Relaxed surfaces of BiTa26W3 (P4/mmm)

Miller indices refer to the conventional cell with roughly a = 3.3 Å, c = 48.7 Å. A slab's termination, or an adsorbate's site, needn't be the most stable one. Unless it was free, the lattice is the bulk crystal's, which may come from another functional.

A (001) slab (2 Bi, 52 Ta and 6 W atoms), relaxed in r2SCAN+rVV10:
60
Lattice="4.6742 0 0 0 4.6742 0 0 0 63.9737" pbc="T T F"
Bi 0 0 7.555
Ta 2.337 0 9.305
Ta 0 2.337 9.305
Ta 2.337 2.337 10.84
Ta 0 0 10.85
Ta 2.337 0 12.46
Ta 0 2.337 12.46
Ta 0 0 14.149
Ta 2.337 2.337 14.151
Ta 2.337 0 15.781
Ta 0 2.337 15.781
Ta 0 0 17.404
Ta 2.337 2.337 17.403
Ta 2.337 0 19.084
Ta 0 2.337 19.084
W 0 0 20.634
W 2.337 2.337 20.635
Ta 2.337 0 22.187
Ta 0 2.337 22.187
Ta 0 0 23.863
Ta 2.337 2.337 23.861
Ta 2.337 0 25.493
Ta 0 2.337 25.493
Ta 0 0 27.129
Ta 2.337 2.337 27.129
Ta 2.337 0 28.766
Ta 0 2.337 28.766
Ta 0 0 30.434
Ta 2.337 2.337 30.434
W 2.337 0 31.987
W 0 2.337 31.987
Ta 0 0 33.539
Ta 2.337 2.337 33.54
Ta 2.337 0 35.207
Ta 0 2.337 35.207
Ta 0 0 36.845
Ta 2.337 2.337 36.844
Ta 2.337 0 38.481
Ta 0 2.337 38.481
Ta 0 0 40.113
Ta 2.337 2.337 40.111
Ta 2.337 0 41.787
Ta 0 2.337 41.787
W 0 0 43.339
W 2.337 2.337 43.339
Ta 2.337 0 44.889
Ta 0 2.337 44.889
Ta 0 0 46.571
Ta 2.337 2.337 46.57
Ta 2.337 0 48.193
Ta 0 2.337 48.193
Ta 0 0 49.822
Ta 2.337 2.337 49.825
Ta 2.337 0 51.514
Ta 0 2.337 51.514
Ta 0 0 53.133
Ta 2.337 2.337 53.123
Ta 2.337 0 54.668
Ta 0 2.337 54.668
Bi 2.337 2.337 56.419

A (110) slab (5 Bi, 130 Ta and 15 W atoms), relaxed in r2SCAN+rVV10 with the first 30 atoms held:
150
Lattice="4.6742 0 0 0 49.0737 0 0 0 24.2485" pbc="T T F"
Bi 0 0 12.124
Ta 2.337 1.906 12.124
Ta 0 3.405 12.124
Ta 2.337 5.025 12.124
Ta 0 6.694 12.124
Ta 2.337 8.318 12.124
Ta 0 9.948 12.124
Ta 2.337 11.63 12.124
W 0 13.181 12.124
Ta 2.337 14.734 12.124
Ta 0 16.41 12.124
Ta 2.337 18.043 12.124
Ta 0 19.676 12.124
Ta 2.337 21.311 12.124
Ta 0 22.983 12.124
W 2.337 24.537 12.124
Ta 0 26.091 12.124
Ta 2.337 27.763 12.124
Ta 0 29.397 12.124
Ta 2.337 31.031 12.124
Ta 0 32.663 12.124
Ta 2.337 34.339 12.124
W 0 35.893 12.124
Ta 2.337 37.444 12.124
Ta 0 39.126 12.124
Ta 2.337 40.756 12.124
Ta 0 42.38 12.124
Ta 2.337 44.048 12.124
Ta 0 45.669 12.124
Ta 2.337 47.168 12.124
Bi 0 0 6.632
Ta 2.337 1.922 7.444
Ta 0 3.473 7.382
Ta 0 45.601 7.382
Ta 2.337 47.152 7.444
Ta 2.337 4.988 7.525
Ta 2.337 44.086 7.525
Ta 0 6.736 7.562
Ta 2.337 8.331 7.555
Ta 0 9.947 7.57
Ta 2.337 11.659 7.619
W 0 13.175 7.623
Ta 2.337 14.712 7.616
Ta 0 16.402 7.576
Ta 2.337 18.037 7.564
Ta 0 19.677 7.567
Ta 2.337 21.319 7.576
Ta 0 23.007 7.613
W 2.337 24.537 7.626
Ta 0 26.067 7.613
Ta 2.337 27.755 7.576
Ta 0 29.396 7.567
Ta 2.337 31.037 7.564
Ta 0 32.672 7.576
Ta 2.337 34.362 7.616
W 0 35.899 7.623
Ta 2.337 37.415 7.619
Ta 0 39.127 7.57
Ta 2.337 40.742 7.555
Ta 0 42.338 7.562
Ta 0 1.801 9.462
Ta 0 47.273 9.462
Bi 2.337 0 9.699
Ta 2.337 3.39 9.769
Ta 0 5.02 9.76
Ta 2.337 6.68 9.781
Ta 0 8.322 9.806
Ta 2.337 9.936 9.812
Ta 0 11.611 9.83
W 2.337 13.181 9.829
Ta 0 14.745 9.831
Ta 2.337 16.416 9.809
Ta 0 18.046 9.796
Ta 2.337 19.672 9.794
Ta 0 21.304 9.808
Ta 2.337 22.968 9.831
W 0 24.537 9.826
Ta 2.337 26.106 9.831
Ta 0 27.77 9.808
Ta 2.337 29.402 9.794
Ta 0 31.028 9.796
Ta 2.337 32.658 9.809
Ta 0 34.328 9.831
W 2.337 35.892 9.829
Ta 0 37.463 9.83
Ta 2.337 39.137 9.812
Ta 0 40.752 9.806
Ta 2.337 42.394 9.781
Ta 0 44.053 9.76
Ta 2.337 45.683 9.769
Ta 0 8.322 14.443
Ta 2.337 9.936 14.436
Ta 0 11.611 14.419
W 2.337 13.181 14.42
Ta 0 14.745 14.418
Ta 2.337 16.416 14.439
Ta 0 21.304 14.441
Ta 2.337 22.968 14.417
W 0 24.537 14.423
Ta 2.337 26.106 14.417
Ta 0 27.77 14.441
Ta 2.337 32.658 14.439
Ta 0 34.328 14.418
W 2.337 35.892 14.42
Ta 0 37.463 14.419
Ta 2.337 39.137 14.436
Ta 0 40.752 14.443
Bi 2.337 0 14.55
Ta 2.337 3.39 14.48
Ta 0 5.02 14.489
Ta 2.337 6.68 14.467
Ta 0 18.046 14.452
Ta 2.337 19.672 14.455
Ta 2.337 29.402 14.455
Ta 0 31.028 14.452
Ta 2.337 42.394 14.467
Ta 0 44.053 14.489
Ta 2.337 45.683 14.48
Ta 0 1.801 14.787
Ta 0 47.273 14.787
Ta 2.337 11.659 16.63
W 0 13.175 16.625
Ta 2.337 14.712 16.632
Ta 0 23.007 16.636
W 2.337 24.537 16.622
Ta 0 26.067 16.636
Ta 2.337 34.362 16.632
W 0 35.899 16.625
Ta 2.337 37.415 16.63
Ta 2.337 4.988 16.723
Ta 0 6.736 16.687
Ta 2.337 8.331 16.693
Ta 0 9.947 16.679
Ta 0 16.402 16.673
Ta 2.337 18.037 16.684
Ta 0 19.677 16.682
Ta 2.337 21.319 16.673
Ta 2.337 27.755 16.673
Ta 0 29.396 16.682
Ta 2.337 31.037 16.684
Ta 0 32.672 16.673
Ta 0 39.127 16.679
Ta 2.337 40.742 16.693
Ta 0 42.338 16.687
Ta 2.337 44.086 16.723
Ta 2.337 1.922 16.805
Ta 2.337 47.152 16.805
Ta 0 3.473 16.867
Ta 0 45.601 16.867
Bi 0 0 17.616

A (111) slab (5 Bi, 130 Ta and 15 W atoms), relaxed in r2SCAN+rVV10 with the first 55 atoms held:
150
Lattice="4.6742 0 0 2.3371 49.1293 0 0 0 26.4817" pbc="T T F"
Ta 2.337 30.773 11.17
Ta 4.674 32.404 11.248
Ta 2.337 34.078 11.327
W 4.674 35.63 11.401
Ta 2.337 37.179 11.475
Ta 4.674 38.859 11.555
Ta 2.337 40.488 11.633
Ta 4.674 42.109 11.71
Ta 2.337 43.776 11.789
Ta 4.674 45.395 11.866
Ta 2.337 46.892 11.938
Bi 4.674 48.796 12.028
Ta 4.674 1.57 12.119
Ta 2.337 3.067 12.19
Ta 4.674 4.686 12.267
Ta 2.337 6.353 12.347
Ta 4.674 7.975 12.424
Ta 2.337 9.603 12.502
Ta 4.674 11.283 12.582
W 2.337 12.833 12.655
Ta 4.674 14.384 12.729
Ta 2.337 16.058 12.809
Ta 4.674 17.689 12.887
Ta 2.337 19.321 12.964
Ta 4.674 20.953 13.042
Ta 2.337 22.623 13.122
W 4.674 24.176 13.196
Ta 2.337 25.728 13.269
Ta 4.674 27.398 13.349
Ta 2.337 29.03 13.427
Ta 4.674 30.662 13.504
Ta 2.337 32.293 13.582
Ta 4.674 33.967 13.662
W 2.337 35.518 13.736
Ta 4.674 37.068 13.81
Ta 2.337 38.748 13.89
Ta 4.674 40.376 13.967
Ta 2.337 41.998 14.044
Ta 4.674 43.665 14.124
Ta 2.337 45.284 14.201
Ta 4.674 46.781 14.272
Bi 2.337 48.685 14.363
Ta 2.337 1.459 14.453
Ta 4.674 2.956 14.525
Ta 2.337 4.575 14.602
Ta 4.674 6.242 14.681
Ta 2.337 7.864 14.758
Ta 4.674 9.492 14.836
Ta 2.337 11.172 14.916
W 4.674 12.722 14.99
Ta 2.337 14.273 15.064
Ta 4.674 15.947 15.143
Ta 2.337 17.578 15.221
Ta 4.674 19.209 15.299
Ta 2.337 20.842 15.377
Ta 4.675 2.005 7.563
Ta 2.338 3.488 7.625
Ta 4.674 4.946 7.699
Ta 2.336 6.66 7.823
Ta 4.674 8.228 7.868
Ta 2.337 9.839 7.946
Ta 4.674 11.539 8.086
W 2.338 13.045 8.159
Ta 4.675 14.585 8.225
Ta 2.338 16.274 8.264
Ta 4.675 17.9 8.33
Ta 2.337 19.541 8.412
Ta 4.674 21.177 8.499
Ta 2.338 22.861 8.618
Bi 2.337 48.359 8.607
W 4.675 24.389 8.703
Ta 2.337 25.917 8.763
Ta 4.675 27.604 8.804
Ta 2.338 29.239 8.872
Ta 4.674 30.878 8.941
Ta 2.337 32.507 9.019
Ta 4.675 34.2 9.128
W 2.337 35.739 9.198
Ta 4.674 37.259 9.275
Ta 2.338 38.973 9.324
Ta 4.674 40.588 9.393
Ta 2.337 1.507 9.478
Ta 2.336 42.199 9.481
Ta 4.674 43.905 9.549
Ta 2.337 45.438 9.512
Ta 4.674 46.947 9.667
Ta 4.674 3.2 9.904
Ta 2.337 4.829 9.989
Ta 4.674 6.473 10.031
Ta 2.337 8.122 10.124
Ta 4.674 9.716 10.204
Ta 2.337 11.381 10.291
W 4.675 12.95 10.366
Ta 2.338 14.51 10.442
Ta 4.675 16.176 10.5
Ta 2.338 17.804 10.564
Ta 4.675 19.427 10.638
Ta 2.337 21.056 10.73
Ta 4.675 22.717 10.831
W 2.338 24.284 10.9
Ta 4.675 25.851 10.98
Ta 2.338 27.514 11.037
Ta 4.675 29.148 11.098
Ta 4.674 22.502 15.415
W 2.337 24.068 15.494
Ta 4.674 25.636 15.561
Ta 2.337 27.295 15.661
Ta 4.674 28.923 15.754
Ta 2.337 30.546 15.827
Ta 4.674 32.173 15.891
Ta 2.337 33.84 15.95
W 4.674 35.402 16.024
Ta 2.337 36.968 16.098
Ta 4.675 38.631 16.179
Ta 2.338 40.232 16.258
Ta 4.675 41.863 16.352
Ta 2.337 43.519 16.407
Ta 4.675 45.186 16.525
Ta 4.675 1.4 16.697
Ta 4.674 4.44 16.84
Ta 2.338 2.909 16.884
Ta 2.338 6.15 16.912
Ta 2.338 46.853 16.886
Ta 4.674 7.761 16.998
Ta 2.337 9.375 17.066
Ta 4.674 11.092 17.115
W 2.337 12.615 17.195
Ta 4.673 14.151 17.264
Ta 2.338 15.844 17.372
Ta 4.675 17.473 17.451
Ta 2.337 19.107 17.525
Ta 4.674 20.75 17.592
Ta 2.337 22.441 17.638
W 4.674 23.966 17.691
Bi 4.675 49.058 17.699
Ta 2.337 25.495 17.776
Ta 4.674 27.176 17.895
Ta 2.337 28.81 17.979
Ta 4.674 30.45 18.06
Ta 2.337 32.078 18.127
Ta 4.674 33.769 18.164
W 2.337 35.301 18.23
Ta 4.675 36.816 18.305
Ta 2.338 38.516 18.439
Ta 4.675 40.099 18.52
Ta 2.338 41.702 18.565
Ta 4.674 43.37 18.664
Ta 2.337 44.846 18.806
Ta 4.675 46.375 18.985
Bi 2.338 47.344 20.298

A (112) slab (5 Bi, 130 Ta and 15 W atoms), relaxed in r2SCAN+rVV10 with the first 64 atoms held:
150
Lattice="4.6742 0 0 0 49.2958 0 0 0 28.4981" pbc="T T F"
Ta 0 22.436 11.775
W 2.337 23.983 11.922
Bi 2.337 48.631 11.922
Ta 0 1.232 12.103
Ta 0 25.53 12.07
Ta 2.337 2.724 12.245
Ta 2.337 27.195 12.228
Ta 0 4.338 12.399
Ta 0 28.822 12.383
Ta 2.337 30.448 12.538
Ta 2.337 5.999 12.557
Ta 0 7.615 12.711
Ta 0 32.073 12.693
Ta 2.337 9.238 12.866
Ta 2.337 33.741 12.852
Ta 0 10.912 13.025
W 0 35.288 12.999
Ta 2.337 36.832 13.146
W 2.337 12.457 13.172
Ta 0 14.003 13.32
Ta 0 38.507 13.306
Ta 2.337 15.672 13.479
Ta 2.337 40.129 13.46
Ta 0 17.297 13.633
Ta 0 41.746 13.614
Ta 2.337 18.923 13.788
Ta 2.337 43.407 13.773
Ta 0 20.55 13.943
Ta 0 45.02 13.926
Ta 2.337 22.215 14.102
Ta 2.337 46.512 14.068
W 0 23.761 14.249
Bi 0 48.409 14.249
Ta 2.337 1.011 14.43
Ta 2.337 25.308 14.396
Ta 0 2.503 14.572
Ta 0 26.973 14.555
Ta 2.337 4.116 14.726
Ta 2.337 28.6 14.71
Ta 0 5.777 14.884
Ta 0 30.226 14.865
Ta 2.337 7.394 15.038
Ta 2.337 31.851 15.02
Ta 0 9.016 15.192
Ta 0 33.52 15.179
W 2.337 35.066 15.326
Ta 2.337 10.691 15.352
W 0 12.235 15.499
Ta 0 36.611 15.473
Ta 2.337 13.782 15.646
Ta 2.337 38.285 15.632
Ta 0 15.45 15.805
Ta 0 39.908 15.787
Ta 2.337 41.524 15.941
Ta 2.337 17.075 15.96
Ta 0 18.701 16.115
Ta 0 43.185 16.099
Ta 2.337 20.328 16.27
Ta 2.337 44.799 16.253
Ta 0 21.993 16.428
Ta 0 46.291 16.395
W 2.337 23.54 16.576
Bi 2.337 48.188 16.576
Ta 0 25.087 16.723
Ta 0 1.998 7.553
Ta 2.337 3.42 7.663
Ta 0 4.887 7.82
Ta 2.337 6.587 8.025
Ta 0 8.107 8.149
Ta 2.337 9.717 8.328
Ta 0 11.396 8.545
W 2.337 12.892 8.692
Ta 0 14.428 8.831
Ta 2.337 16.103 8.949
Ta 0 17.725 9.091
Ta 2.337 19.36 9.245
Bi 0 48.843 9.272
Ta 0 20.981 9.398
Ta 2.337 1.476 9.562
Ta 2.337 22.662 9.584
W 0 24.192 9.728
Ta 2.337 25.717 9.873
Ta 0 3.025 9.961
Ta 0 27.405 10.008
Ta 2.337 4.618 10.109
Ta 2.337 29.033 10.163
Ta 0 6.256 10.251
Ta 0 30.66 10.315
Ta 2.337 7.879 10.424
Ta 2.337 32.282 10.47
Ta 0 9.467 10.57
Ta 2.337 11.125 10.747
Ta 0 33.966 10.659
W 2.337 35.497 10.802
W 0 12.687 10.892
Ta 2.337 14.241 11.041
Ta 0 37.012 10.954
Ta 2.337 38.724 11.085
Ta 0 15.903 11.18
Ta 0 40.338 11.227
Ta 2.337 17.526 11.318
Ta 2.337 41.925 11.38
Ta 0 19.146 11.466
Ta 0 43.657 11.52
Ta 2.337 20.769 11.629
Ta 2.337 45.154 11.627
Ta 0 46.676 11.661
Ta 0 0.847 16.837
Ta 2.337 2.369 16.871
Ta 2.337 26.754 16.869
Ta 0 3.866 16.978
Ta 0 28.377 17.032
Ta 2.337 5.598 17.118
Ta 2.337 29.997 17.18
Ta 0 7.184 17.271
Ta 0 31.62 17.318
Ta 2.337 8.799 17.413
Ta 0 10.511 17.544
Ta 2.337 33.282 17.457
W 0 34.836 17.607
W 2.337 12.026 17.696
Ta 0 13.557 17.839
Ta 2.337 36.398 17.751
Ta 0 38.056 17.928
Ta 2.337 15.241 18.028
Ta 2.337 39.644 18.074
Ta 0 16.863 18.183
Ta 0 41.267 18.247
Ta 2.337 18.49 18.336
Ta 2.337 42.905 18.389
Ta 0 20.118 18.49
Ta 0 44.498 18.538
Ta 2.337 21.806 18.626
W 0 23.331 18.77
Ta 2.337 24.861 18.914
Ta 2.337 46.047 18.936
Ta 0 26.542 19.101
Bi 0 47.976 19.226
Ta 2.337 28.163 19.253
Ta 0 29.798 19.407
Ta 2.337 31.419 19.549
Ta 0 33.095 19.667
W 2.337 34.631 19.806
Ta 0 36.127 19.953
Ta 2.337 37.806 20.17
Ta 0 39.416 20.349
Ta 2.337 40.935 20.473
Ta 0 42.636 20.678
Ta 2.337 44.103 20.835
Ta 0 45.525 20.945

A (113) slab (5 Bi, 130 Ta and 15 W atoms), relaxed in r2SCAN+rVV10 with the first 93 atoms held:
150
Lattice="4.6742 0 0 2.3371 49.5721 0 0 0 30.5563" pbc="T T F"
Ta 4.674 15.584 11.815
Ta 2.337 32.004 11.8
Bi 4.674 48.58 11.808
Ta 2.337 17.201 12.046
Ta 4.674 33.664 12.037
Ta 4.674 0.895 12.077
Ta 2.337 2.379 12.289
Ta 4.674 18.818 12.277
W 2.337 35.201 12.257
Ta 4.674 3.983 12.518
Ta 2.337 20.435 12.508
Ta 4.674 36.737 12.476
Ta 4.674 22.091 12.745
Ta 2.337 38.402 12.714
Ta 2.337 5.635 12.754
Ta 4.674 40.016 12.945
Ta 4.674 7.242 12.984
W 2.337 23.629 12.965
Ta 2.337 8.856 13.215
Ta 4.674 25.167 13.184
Ta 2.337 41.623 13.175
Ta 2.337 26.823 13.421
Ta 4.674 43.275 13.411
Ta 4.674 10.521 13.453
Ta 2.337 44.879 13.64
W 2.337 12.057 13.672
Ta 4.674 28.441 13.652
Ta 4.674 13.595 13.892
Ta 2.337 30.058 13.883
Ta 4.674 46.363 13.852
Ta 2.337 15.254 14.129
Ta 4.674 31.674 14.114
Bi 2.337 48.25 14.121
Ta 2.337 0.564 14.391
Ta 4.674 16.87 14.36
Ta 2.337 33.333 14.351
Ta 4.674 2.048 14.603
Ta 2.337 18.487 14.591
W 4.674 34.871 14.571
Ta 2.337 3.653 14.832
Ta 4.674 20.105 14.822
Ta 2.337 36.407 14.79
Ta 4.674 38.072 15.028
Ta 4.674 5.304 15.068
Ta 2.337 21.76 15.058
Ta 2.337 6.912 15.298
W 4.674 23.299 15.278
Ta 2.337 39.685 15.259
Ta 4.674 8.525 15.528
Ta 2.337 24.837 15.498
Ta 4.674 41.293 15.488
Ta 4.674 26.492 15.734
Ta 2.337 42.945 15.724
Ta 2.337 10.19 15.766
W 4.674 11.726 15.986
Ta 2.337 28.11 15.966
Ta 4.674 44.549 15.953
Ta 2.337 13.264 16.205
Ta 4.674 29.727 16.197
Ta 2.337 46.033 16.165
Ta 4.674 14.923 16.442
Ta 2.337 31.343 16.428
Bi 4.674 47.919 16.435
Ta 4.674 0.234 16.705
Ta 2.337 16.539 16.673
Ta 4.674 33.003 16.665
Ta 2.337 1.718 16.916
Ta 4.674 18.156 16.904
W 2.337 34.54 16.884
Ta 4.674 3.322 17.146
Ta 2.337 19.774 17.135
Ta 4.674 36.076 17.104
Ta 2.337 37.741 17.342
Ta 2.337 4.974 17.382
Ta 4.674 21.43 17.372
Ta 4.674 6.581 17.611
W 2.337 22.968 17.592
Ta 4.674 39.355 17.572
Ta 2.337 8.195 17.842
Ta 4.674 24.506 17.812
Ta 2.337 40.962 17.802
Ta 2.337 26.162 18.048
Ta 4.674 42.614 18.038
Ta 4.674 9.86 18.08
W 2.337 11.396 18.299
Ta 4.674 27.78 18.279
Ta 2.337 44.218 18.267
Ta 4.674 12.933 18.519
Ta 2.337 29.396 18.51
Ta 4.674 45.702 18.479
Ta 4.674 31.013 18.741
Bi 2.337 47.589 18.749
Ta 2.337 14.593 18.756
Ta 4.674 2.085 7.372
Ta 2.337 3.356 7.738
Ta 4.674 4.859 7.95
Ta 2.337 6.489 8.242
Ta 4.674 7.969 8.446
Ta 2.338 9.579 8.702
Ta 4.675 11.222 8.996
Bi 2.337 49.28 9.114
W 2.337 12.705 9.213
Ta 4.675 14.23 9.413
Ta 2.337 1.336 9.586
Ta 2.337 15.897 9.616
Ta 4.674 17.518 9.835
Ta 4.674 2.831 9.97
Ta 2.337 19.137 10.068
Ta 2.337 4.401 10.241
Ta 4.675 20.751 10.3
Ta 4.675 6.027 10.482
Ta 2.337 22.425 10.565
Ta 2.337 7.628 10.718
W 4.674 23.941 10.782
Ta 4.674 9.204 10.935
Ta 2.336 25.459 10.998
Ta 2.337 10.846 11.191
Ta 4.675 27.138 11.211
W 4.674 12.397 11.401
Ta 2.338 28.76 11.442
Ta 2.337 13.94 11.621
Ta 4.675 30.388 11.655
Ta 4.673 16.208 18.901
Ta 2.337 32.661 18.937
Ta 2.336 17.838 19.115
W 4.674 34.207 19.156
Ta 4.674 19.459 19.346
Ta 2.337 35.758 19.375
Ta 2.337 21.137 19.559
Ta 4.674 37.404 19.625
W 4.674 22.656 19.774
Ta 2.337 38.982 19.853
Ta 2.337 24.172 19.991
Ta 4.674 40.586 20.105
Ta 4.673 25.845 20.256
Ta 2.337 42.22 20.288
Ta 2.337 27.462 20.489
Ta 4.675 43.805 20.489
Ta 4.675 29.081 20.721
Ta 2.338 45.357 20.824
Ta 2.337 30.701 20.939
Ta 4.674 32.379 21.142
W 2.337 33.9 21.344
Ta 4.675 35.391 21.56
Ta 2.337 37.066 21.859
Ta 4.674 38.653 22.096
Ta 2.336 40.213 22.293
Ta 4.676 41.905 22.581
Ta 2.339 43.374 22.74
Ta 4.677 44.83 22.834

A (100) slab (4 Bi, 104 Ta and 12 W atoms), relaxed in r2SCAN+rVV10 with the first 60 atoms held:
120
Lattice="3.3052 0 0 0 49.0737 0 0 0 26.4682" pbc="T T F"
Ta 1.653 1.906 10.755
Ta 1.653 5.025 10.755
Ta 1.653 8.318 10.755
Ta 1.653 11.63 10.755
Ta 1.653 14.734 10.755
Ta 1.653 18.043 10.755
Ta 1.653 21.311 10.755
W 1.653 24.537 10.755
Ta 1.653 27.763 10.755
Ta 1.653 31.031 10.755
Ta 1.653 34.339 10.755
Ta 1.653 37.444 10.755
Ta 1.653 40.756 10.755
Ta 1.653 44.048 10.755
Ta 1.653 47.168 10.755
Bi 0 0 12.408
Ta 0 3.405 12.408
Ta 0 6.694 12.408
Ta 0 9.948 12.408
W 0 13.181 12.408
Ta 0 16.41 12.408
Ta 0 19.676 12.408
Ta 0 22.983 12.408
Ta 0 26.091 12.408
Ta 0 29.397 12.408
Ta 0 32.663 12.408
W 0 35.893 12.408
Ta 0 39.126 12.408
Ta 0 42.38 12.408
Ta 0 45.669 12.408
Ta 1.653 1.906 14.06
Ta 1.653 5.025 14.06
Ta 1.653 8.318 14.06
Ta 1.653 11.63 14.06
Ta 1.653 14.734 14.06
Ta 1.653 18.043 14.06
Ta 1.653 21.311 14.06
W 1.653 24.537 14.06
Ta 1.653 27.763 14.06
Ta 1.653 31.031 14.06
Ta 1.653 34.339 14.06
Ta 1.653 37.444 14.06
Ta 1.653 40.756 14.06
Ta 1.653 44.048 14.06
Ta 1.653 47.168 14.06
Bi 0 0 15.713
Ta 0 3.405 15.713
Ta 0 6.694 15.713
Ta 0 9.948 15.713
W 0 13.181 15.713
Ta 0 16.41 15.713
Ta 0 19.676 15.713
Ta 0 22.983 15.713
Ta 0 26.091 15.713
Ta 0 29.397 15.713
Ta 0 32.663 15.713
W 0 35.893 15.713
Ta 0 39.126 15.713
Ta 0 42.38 15.713
Ta 0 45.669 15.713
Ta 1.653 2.372 7.26
Ta 1.653 46.702 7.26
Ta 1.653 5.043 7.484
Ta 1.653 44.031 7.484
Ta 1.653 21.281 7.627
Ta 1.653 27.792 7.627
Ta 1.653 8.297 7.668
Ta 1.653 11.628 7.675
Ta 1.653 14.726 7.675
Ta 1.653 18.045 7.661
Ta 1.653 31.029 7.661
Ta 1.653 34.348 7.675
Ta 1.653 37.446 7.675
Ta 1.653 40.777 7.668
W 1.653 24.537 7.822
Bi 0 0 8.598
Ta 0 3.434 9.088
Ta 0 6.662 9.085
Ta 0 9.934 9.104
W 0 13.176 9.096
Ta 0 16.41 9.104
Ta 0 19.682 9.087
Ta 0 22.947 9.132
Ta 0 26.127 9.132
Ta 0 29.392 9.087
Ta 0 32.663 9.104
W 0 35.897 9.096
Ta 0 39.14 9.104
Ta 0 42.412 9.085
Ta 0 45.64 9.088
Ta 1.653 11.581 17.343
Ta 1.653 14.766 17.335
Ta 1.653 34.308 17.335
Ta 1.653 37.492 17.343
Ta 1.653 5.003 17.376
Ta 1.653 8.299 17.366
Ta 1.653 18.034 17.38
Ta 1.653 21.305 17.364
W 1.653 24.537 17.373
Ta 1.653 27.769 17.364
Ta 1.653 31.04 17.38
Ta 1.653 40.775 17.366
Ta 1.653 44.071 17.376
Ta 1.653 1.757 17.544
Ta 1.653 47.316 17.544
W 0 13.175 18.644
W 0 35.899 18.644
Ta 0 3.395 18.848
Ta 0 6.68 18.828
Ta 0 9.878 18.832
Ta 0 16.433 18.838
Ta 0 19.669 18.808
Ta 0 22.986 18.792
Ta 0 26.087 18.792
Ta 0 29.404 18.808
Ta 0 32.641 18.838
Ta 0 39.196 18.832
Ta 0 42.394 18.828
Ta 0 45.679 18.848
Bi 0 0 19.542
